Relaxed structures from a DFT study of CH3N(CH2)NH2 adsorbed on W(110)

They can include metastable forms and reference structures, such as a clean host or a free molecule. Learned potentials proposed many of the starting structures, and made any amorphous part.

A slab (C2H7N2W64), relaxed in rev-vdW-DF2 with the first 32 atoms held:
75
Lattice="10.9878 0 0 -3.6626 10.3594 0 0 0 25" pbc="T T F"
W 0 0 6
W 2.747 0 6
W 5.494 0 6
W 8.241 0 6
W -0.916 2.59 6
W 1.831 2.59 6
W 4.578 2.59 6
W 7.325 2.59 6
W -1.831 5.18 6
W 0.916 5.18 6
W 3.663 5.18 6
W 6.41 5.18 6
W -2.747 7.769 6
W 0 7.769 6
W 2.747 7.769 6
W 5.494 7.769 6
W 0.916 1.295 8.243
W 3.663 1.295 8.243
W 6.41 1.295 8.243
W 9.156 1.295 8.243
W 0 3.885 8.243
W 2.747 3.885 8.243
W 5.494 3.885 8.243
W 8.241 3.885 8.243
W -0.916 6.475 8.243
W 1.831 6.475 8.243
W 4.578 6.475 8.243
W 7.325 6.475 8.243
W -1.831 9.064 8.243
W 0.916 9.064 8.243
W 3.663 9.064 8.243
W 6.41 9.064 8.243
W 8.226 0.008 10.494
W 10.982 -0.001 10.486
W -0.914 2.591 10.478
W 1.84 2.583 10.496
W 4.585 2.585 10.505
W 7.318 2.591 10.494
W -1.826 5.181 10.485
W 0.926 5.175 10.494
W 3.671 5.175 10.496
W 6.422 5.199 10.465
W 0.002 7.765 10.489
W 2.746 7.767 10.485
W 5.492 7.773 10.489
W 8.24 7.769 10.493
W -0.924 10.336 10.465
W 1.822 10.355 10.496
W 0.887 1.284 12.646
W 8.261 3.902 12.637
W 3.641 1.284 12.682
W 6.447 1.266 12.743
W 9.155 1.314 12.66
W 0.003 3.869 12.664
W 2.707 3.87 12.696
W 5.526 3.918 12.677
W -0.911 6.473 12.661
W 1.841 6.461 12.664
W 4.577 6.48 12.652
W 7.33 6.485 12.654
W -1.823 9.069 12.653
W 0.908 9.065 12.656
W 3.652 9.068 12.663
W 6.408 9.064 12.662
C 3.758 2.658 14.512
N 5.16 3.128 14.785
H 3.104 3.555 14.766
N 6.017 1.944 14.866
H 6.935 2.254 15.218
H 3.438 1.934 15.295
H 5.612 1.257 15.524
H 4.641 4.834 15.883
C 5.295 3.96 16
H 6.333 4.311 16.08
H 5.004 3.382 16.896

A slab (C2H7N2W64), relaxed in rev-vdW-DF2 with the first 32 atoms held:
75
Lattice="10.9878 0 0 -3.6626 10.3594 0 0 0 25" pbc="T T F"
W 0 0 6
W 2.747 0 6
W 5.494 0 6
W 8.241 0 6
W -0.916 2.59 6
W 1.831 2.59 6
W 4.578 2.59 6
W 7.325 2.59 6
W -1.831 5.18 6
W 0.916 5.18 6
W 3.663 5.18 6
W 6.41 5.18 6
W -2.747 7.769 6
W 0 7.769 6
W 2.747 7.769 6
W 5.494 7.769 6
W 0.916 1.295 8.243
W 3.663 1.295 8.243
W 6.41 1.295 8.243
W 9.156 1.295 8.243
W 0 3.885 8.243
W 2.747 3.885 8.243
W 5.494 3.885 8.243
W 8.241 3.885 8.243
W -0.916 6.475 8.243
W 1.831 6.475 8.243
W 4.578 6.475 8.243
W 7.325 6.475 8.243
W -1.831 9.064 8.243
W 0.916 9.064 8.243
W 3.663 9.064 8.243
W 6.41 9.064 8.243
W 5.513 0.016 10.466
W 8.246 0 10.489
W 1.831 2.588 10.478
W 4.577 2.595 10.486
W 7.325 2.591 10.493
W 10.072 2.584 10.485
W 0.912 5.186 10.494
W 3.65 5.191 10.494
W 6.405 5.181 10.489
W 9.142 5.162 10.465
W -2.739 7.763 10.495
W 0.007 7.765 10.505
W 2.747 7.78 10.496
W 5.496 7.772 10.485
W -3.655 10.351 10.493
W -0.907 10.354 10.496
W 3.663 1.327 12.645
W -0.01 3.861 12.638
W 0.932 1.298 12.664
W 6.408 1.286 12.653
W 9.159 1.291 12.66
W 2.728 3.88 12.66
W 5.493 3.886 12.662
W 8.232 3.877 12.654
W -0.936 6.433 12.677
W 1.87 6.449 12.744
W 4.571 6.483 12.663
W 7.319 6.475 12.652
W -1.832 9.108 12.695
W 0.919 9.089 12.682
W 3.659 9.071 12.656
W 6.426 9.06 12.664
C -0.339 8.525 14.51
N -0.316 7.046 14.785
H -1.404 8.84 14.761
N 1.085 6.632 14.867
H 1.098 5.665 15.221
H 0.234 9.068 15.295
H 1.599 7.244 15.523
H -2.099 6.971 15.879
C -1.057 6.647 16
H -1.042 5.551 16.085
H -0.612 7.118 16.894

A slab (C2H7N2W64), relaxed in rev-vdW-DF2 with the first 32 atoms held:
75
Lattice="10.9878 0 0 -3.6626 10.3594 0 0 0 25" pbc="T T F"
W 0 0 6
W 2.747 0 6
W 5.494 0 6
W 8.241 0 6
W -0.916 2.59 6
W 1.831 2.59 6
W 4.578 2.59 6
W 7.325 2.59 6
W -1.831 5.18 6
W 0.916 5.18 6
W 3.663 5.18 6
W 6.41 5.18 6
W -2.747 7.769 6
W 0 7.769 6
W 2.747 7.769 6
W 5.494 7.769 6
W 0.916 1.295 8.243
W 3.663 1.295 8.243
W 6.41 1.295 8.243
W 9.156 1.295 8.243
W 0 3.885 8.243
W 2.747 3.885 8.243
W 5.494 3.885 8.243
W 8.241 3.885 8.243
W -0.916 6.475 8.243
W 1.831 6.475 8.243
W 4.578 6.475 8.243
W 7.325 6.475 8.243
W -1.831 9.064 8.243
W 0.916 9.064 8.243
W 3.663 9.064 8.243
W 6.41 9.064 8.243
W 0.003 0 10.483
W 8.256 0.006 10.475
W -0.914 2.592 10.491
W 1.832 2.587 10.486
W 4.577 2.59 10.482
W 7.324 2.59 10.493
W 0.913 5.168 10.482
W 3.649 5.186 10.489
W 6.408 5.179 10.485
W 9.152 5.175 10.487
W -2.748 7.771 10.479
W 0.007 7.764 10.496
W 2.738 7.772 10.502
W 5.485 7.779 10.484
W -0.905 10.353 10.486
W 1.845 10.356 10.498
W 6.413 1.324 12.647
W 9.167 1.302 12.647
W -0.957 6.445 12.625
W 4.579 6.48 12.644
W 0.926 1.289 12.653
W 3.669 1.301 12.655
W -0.006 3.88 12.661
W 2.744 3.891 12.659
W 5.487 3.889 12.656
W 8.241 3.886 12.666
W 1.86 6.457 12.725
W 7.31 6.478 12.657
W -1.836 9.047 12.654
W 0.856 9.091 12.72
W 3.687 9.066 12.739
W 6.402 9.07 12.652
C 2.857 9.213 14.806
N 1.584 7.169 14.86
N 1.473 8.633 14.853
H 0.68 6.8 15.186
H 2.76 10.236 15.203
H 2.319 6.884 15.53
H 3.512 8.659 15.514
H -0.33 8.64 15.959
C 0.675 9.083 16.014
H 0.579 10.174 15.951
H 1.182 8.799 16.953

A slab (C2H7N2W64), relaxed in rev-vdW-DF2 with the first 32 atoms held:
75
Lattice="10.9878 0 0 -3.6626 10.3594 0 0 0 25" pbc="T T F"
W 0 0 6
W 2.747 0 6
W 5.494 0 6
W 8.241 0 6
W -0.916 2.59 6
W 1.831 2.59 6
W 4.578 2.59 6
W 7.325 2.59 6
W -1.831 5.18 6
W 0.916 5.18 6
W 3.663 5.18 6
W 6.41 5.18 6
W -2.747 7.769 6
W 0 7.769 6
W 2.747 7.769 6
W 5.494 7.769 6
W 0.916 1.295 8.243
W 3.663 1.295 8.243
W 6.41 1.295 8.243
W 9.156 1.295 8.243
W 0 3.885 8.243
W 2.747 3.885 8.243
W 5.494 3.885 8.243
W 8.241 3.885 8.243
W -0.916 6.475 8.243
W 1.831 6.475 8.243
W 4.578 6.475 8.243
W 7.325 6.475 8.243
W -1.831 9.064 8.243
W 0.916 9.064 8.243
W 3.663 9.064 8.243
W 6.41 9.064 8.243
W 5.504 0.006 10.483
W 8.243 0 10.486
W -0.914 2.587 10.483
W 1.829 2.591 10.479
W 4.58 2.596 10.487
W 7.324 2.588 10.491
W 0.904 5.185 10.485
W 3.663 5.181 10.485
W 6.409 5.181 10.493
W 9.156 5.163 10.474
W -2.739 7.758 10.498
W -0.006 7.777 10.502
W 2.737 7.78 10.489
W 5.493 7.771 10.482
W -3.653 10.352 10.486
W -0.908 10.354 10.497
W 3.677 1.344 12.625
W 8.238 3.873 12.648
W 1.827 6.472 12.644
W 7.299 6.461 12.647
W 0.93 1.304 12.654
W 6.412 1.302 12.661
W 9.165 1.288 12.653
W -0.008 3.891 12.652
W 2.739 3.898 12.657
W 5.492 3.884 12.667
W -0.909 6.452 12.74
W 4.572 6.479 12.656
W 0.942 9.044 12.725
W -1.876 9.111 12.72
W 3.656 9.065 12.659
W 6.406 9.057 12.655
C -1.319 7.185 14.808
N -1.237 8.683 14.854
N 0.179 9.069 14.86
H -2.313 6.933 15.208
H 0.224 10.047 15.18
H -0.574 6.754 15.513
H 0.694 8.477 15.533
H -2.99 9.012 15.949
H 1.815 0.02 15.961
C -1.93 9.284 16.015
H -1.496 8.9 16.955
